Relaxed structures: R-3m TlErS2(0001) on I-42d AgInTe2(001)

10 cells of TlErS2(0001) on 3 of AgInTe2(001), with [1-100] along [100]; the film is strained by −1.2% and −4.9% in the plane and +2.5% along its normal. The learned potential PET-MAD placed the film on the substrate, for up to three pairs of terminations. DFT then relaxed up to 6 Å on each side of the interface, with the rest of the substrate held and the rest of the film rigid, and the same atoms of each slab alone.

The interface (21 Ag, 30 Er, 21 In, 60 S, 42 Te and 30 Tl atoms), relaxed in r2SCAN+rVV10:
204
Lattice="6.4964 0 0 0 19.4892 0 0 0 60.48" pbc="T T F"
Te 4.595 5.431 7.189
Te 4.595 11.927 7.189
Te 4.595 18.424 7.189
Ag 4.149 3.596 9.053
Ag 4.149 10.092 9.053
Ag 4.149 16.589 9.053
In 5.988 6.089 9.351
In 5.988 12.585 9.351
In 5.988 19.082 9.351
Te 1.646 4.731 10.494
Te 1.646 11.228 10.494
Te 1.646 17.724 10.494
Te 4.761 1.645 10.812
Te 4.761 8.142 10.812
Te 4.761 14.638 10.812
In 0.046 3.262 12.282
Ag 3.062 6.338 12.251
In 0.046 9.759 12.282
Ag 3.062 12.835 12.251
In 0.046 16.255 12.282
Ag 3.062 19.331 12.251
Te 1.624 1.596 13.847
Te 4.872 4.9 13.847
Te 1.624 8.093 13.847
Te 4.872 11.396 13.847
Te 1.624 14.589 13.847
Te 4.872 17.893 13.847
Ag 0 0 15.433
In 3.248 3.248 15.433
Ag 0 6.496 15.433
In 3.248 9.745 15.433
Ag 0 12.993 15.433
In 3.248 16.241 15.433
Te 4.9 1.624 17.019
Te 1.596 4.872 17.019
Te 4.9 8.12 17.019
Te 1.596 11.369 17.019
Te 4.9 14.617 17.019
Te 1.596 17.865 17.019
In 3.248 0 18.606
Ag 0 3.248 18.606
In 3.248 6.496 18.606
Ag 0 9.745 18.606
In 3.248 12.993 18.606
Ag 0 16.241 18.606
Te 1.624 1.652 20.192
Te 4.872 4.845 20.192
Te 1.624 8.148 20.192
Te 4.872 11.341 20.192
Te 1.624 14.645 20.192
Te 4.872 17.837 20.192
In 0 0 21.778
Ag 3.248 3.248 21.778
In 0 6.496 21.778
Ag 3.248 9.745 21.778
In 0 12.993 21.778
Ag 3.248 16.241 21.778
Te 4.845 1.624 23.365
Te 1.652 4.872 23.365
Te 4.845 8.12 23.365
Te 1.652 11.369 23.365
Te 4.845 14.617 23.365
Te 1.652 17.865 23.365
In -0.001 3.237 24.911
In 0.028 16.188 24.945
Ag 3.224 0.043 24.969
Ag 3.124 6.632 25.007
In 0.022 9.686 24.97
Ag 3.114 13.144 25.024
Te 1.511 1.556 26.532
Te 4.969 5.002 26.478
Te 4.911 11.461 26.479
Te 4.938 17.926 26.492
Te 1.488 8.049 26.766
Te 1.517 14.644 26.788
In 2.913 3.598 27.81
In 2.763 10.278 27.895
In 2.689 16.943 27.884
Ag 0.289 18.933 28.199
Ag 0.43 5.481 28.34
Ag 0.272 12.258 28.299
Te 2.351 18.672 29.892
Te 2.165 11.654 30.097
Te 2.131 4.503 30.185
Tl 5.618 1.682 30.9
Tl 5.271 5.692 30.939
Tl 5.635 9.479 30.953
Tl 5.409 13.377 30.962
Tl 5.599 17.198 30.957
S 1.113 1.624 32.926
S 4.396 3.609 32.872
S 4.358 7.503 32.937
S 4.389 11.381 32.892
S 1.092 13.324 32.94
S 4.368 15.268 32.912
S 4.402 19.166 32.87
S 1.081 5.555 32.984
S 1.097 9.418 32.985
S 1.099 17.205 32.996
Er 3.31 1.631 34.395
Er 3.288 13.331 34.437
Er 3.301 17.23 34.435
Er 0.073 3.576 34.458
Er 3.29 5.534 34.452
Er 0.053 7.485 34.5
Er 3.287 9.438 34.451
Er 0.063 11.382 34.473
Er 0.059 15.27 34.483
Er 0.07 19.172 34.464
S 5.472 1.636 35.974
S 2.273 3.565 35.96
S 5.474 5.517 36.004
S 2.264 7.485 35.996
S 5.465 9.441 36.007
S 2.261 11.386 35.981
S 5.466 13.321 35.999
S 2.267 15.274 35.981
S 5.473 17.227 36.001
S 2.278 19.189 35.961
Tl 1.217 1.637 38.26
Tl 4.465 3.586 38.26
Tl 1.217 5.535 38.26
Tl 4.465 7.484 38.26
Tl 1.217 9.433 38.26
Tl 4.465 11.382 38.26
Tl 1.217 13.33 38.26
Tl 4.465 15.279 38.26
Tl 1.217 17.228 38.26
Tl 4.465 19.177 38.26
S 3.363 1.636 40.557
S 0.114 3.585 40.557
S 3.363 5.534 40.557
S 0.114 7.483 40.557
S 3.363 9.432 40.557
S 0.114 11.38 40.557
S 3.363 13.329 40.557
S 0.114 15.278 40.557
S 3.363 17.227 40.557
S 0.114 19.176 40.557
Er 5.548 1.636 42.088
Er 2.3 3.585 42.088
Er 5.548 5.534 42.088
Er 2.3 7.483 42.088
Er 5.548 9.432 42.088
Er 2.3 11.381 42.088
Er 5.548 13.329 42.088
Er 2.3 15.278 42.088
Er 5.548 17.227 42.088
Er 2.3 19.176 42.088
S 1.238 1.636 43.621
S 4.487 3.585 43.621
S 1.238 5.534 43.621
S 4.487 7.483 43.621
S 1.238 9.432 43.621
S 4.487 11.381 43.621
S 1.238 13.33 43.621
S 4.487 15.279 43.621
S 1.238 17.228 43.621
S 4.487 19.177 43.621
Tl 3.382 1.637 45.916
Tl 0.134 3.586 45.916
Tl 3.382 5.535 45.916
Tl 0.134 7.484 45.916
Tl 3.382 9.433 45.916
Tl 0.134 11.382 45.916
Tl 3.382 13.33 45.916
Tl 0.134 15.279 45.916
Tl 3.382 17.228 45.916
Tl 0.134 19.177 45.916
S 5.622 1.639 48.184
S 2.335 3.587 48.191
S 5.622 5.536 48.184
S 2.335 7.485 48.191
S 5.622 9.434 48.184
S 2.335 11.383 48.191
S 5.622 13.332 48.184
S 2.335 15.28 48.191
S 5.622 17.23 48.184
S 2.335 19.178 48.191
Er 4.53 3.585 49.745
Er 4.53 7.483 49.745
Er 4.53 11.381 49.745
Er 4.53 15.279 49.745
Er 4.53 19.176 49.745
Er 1.307 1.636 49.769
Er 1.307 5.534 49.769
Er 1.307 9.431 49.769
Er 1.307 13.329 49.769
Er 1.307 17.227 49.769
S 3.49 1.639 51.3
S 0.229 3.586 51.344
S 3.49 5.537 51.3
S 0.229 7.483 51.344
S 3.49 9.435 51.3
S 0.229 11.381 51.344
S 3.49 13.333 51.3
S 0.229 15.279 51.344
S 3.49 17.23 51.3
S 0.229 19.177 51.344
Tl 5.582 1.635 53.233
Tl 5.582 5.533 53.233
Tl 5.582 9.431 53.233
Tl 5.582 13.329 53.233
Tl 5.582 17.227 53.233

The strained slab of R-3m TlErS2(0001) alone (30 Er, 60 S and 30 Tl atoms), relaxed in r2SCAN+rVV10:
120
Lattice="6.4964 0 0 0 19.4892 0 0 0 35.84" pbc="T T F"
Tl 5.494 1.647 6.858
Tl 5.494 5.545 6.858
Tl 5.494 9.442 6.858
Tl 5.494 13.34 6.858
Tl 5.494 17.238 6.858
S 4.356 3.596 8.728
S 4.356 7.494 8.728
S 4.356 11.391 8.728
S 4.356 15.289 8.728
S 4.356 19.187 8.728
S 1.105 1.647 8.767
S 1.105 5.545 8.767
S 1.105 9.442 8.767
S 1.105 13.34 8.767
S 1.105 17.238 8.767
Er 3.281 1.647 10.274
Er 0.056 3.595 10.279
Er 3.281 5.545 10.274
Er 0.056 7.493 10.279
Er 3.281 9.442 10.274
Er 0.056 11.391 10.279
Er 3.281 13.34 10.274
Er 0.056 15.289 10.279
Er 3.281 17.238 10.274
Er 0.056 19.187 10.279
S 5.468 1.647 11.809
S 2.251 3.596 11.804
S 5.468 5.545 11.809
S 2.251 7.494 11.804
S 5.468 9.442 11.809
S 2.251 11.391 11.804
S 5.468 13.34 11.809
S 2.251 15.289 11.804
S 5.468 17.238 11.809
S 2.251 19.187 11.804
Tl 1.206 1.647 14.092
Tl 4.454 3.596 14.092
Tl 1.206 5.545 14.092
Tl 4.454 7.494 14.092
Tl 1.206 9.443 14.092
Tl 4.454 11.392 14.092
Tl 1.206 13.34 14.092
Tl 4.454 15.289 14.092
Tl 1.206 17.238 14.092
Tl 4.454 19.187 14.092
S 3.352 1.646 16.389
S 0.104 3.595 16.389
S 3.352 5.544 16.389
S 0.104 7.493 16.389
S 3.352 9.442 16.389
S 0.104 11.391 16.389
S 3.352 13.339 16.389
S 0.104 15.288 16.389
S 3.352 17.237 16.389
S 0.104 19.186 16.389
Er 5.537 1.646 17.92
Er 2.289 3.595 17.92
Er 5.537 5.544 17.92
Er 2.289 7.493 17.92
Er 5.537 9.442 17.92
Er 2.289 11.391 17.92
Er 5.537 13.339 17.92
Er 2.289 15.288 17.92
Er 5.537 17.237 17.92
Er 2.289 19.186 17.92
S 1.228 1.646 19.453
S 4.476 3.595 19.453
S 1.228 5.544 19.453
S 4.476 7.493 19.453
S 1.228 9.442 19.453
S 4.476 11.391 19.453
S 1.228 13.34 19.453
S 4.476 15.289 19.453
S 1.228 17.238 19.453
S 4.476 19.186 19.453
Tl 3.372 1.647 21.748
Tl 0.123 3.596 21.748
Tl 3.372 5.545 21.748
Tl 0.123 7.494 21.748
Tl 3.372 9.443 21.748
Tl 0.123 11.392 21.748
Tl 3.372 13.34 21.748
Tl 0.123 15.289 21.748
Tl 3.372 17.238 21.748
Tl 0.123 19.187 21.748
S 5.611 1.649 24.016
S 2.324 3.597 24.023
S 5.611 5.546 24.016
S 2.324 7.495 24.023
S 5.611 9.444 24.016
S 2.324 11.393 24.023
S 5.611 13.342 24.016
S 2.324 15.291 24.023
S 5.611 17.24 24.016
S 2.324 19.188 24.023
Er 1.296 1.646 25.601
Er 4.519 3.595 25.578
Er 1.296 5.543 25.601
Er 4.519 7.493 25.578
Er 1.296 9.441 25.601
Er 4.519 11.391 25.578
Er 1.296 13.339 25.601
Er 4.519 15.289 25.578
Er 1.296 17.237 25.601
Er 4.519 19.186 25.578
S 3.479 1.649 27.132
S 3.479 5.547 27.132
S 3.479 9.445 27.132
S 3.479 13.343 27.132
S 3.479 17.241 27.132
S 0.218 3.595 27.176
S 0.218 7.493 27.176
S 0.218 11.391 27.176
S 0.218 15.289 27.176
S 0.218 19.187 27.176
Tl 5.571 1.646 29.065
Tl 5.571 5.543 29.065
Tl 5.571 9.441 29.065
Tl 5.571 13.339 29.065
Tl 5.571 17.237 29.065
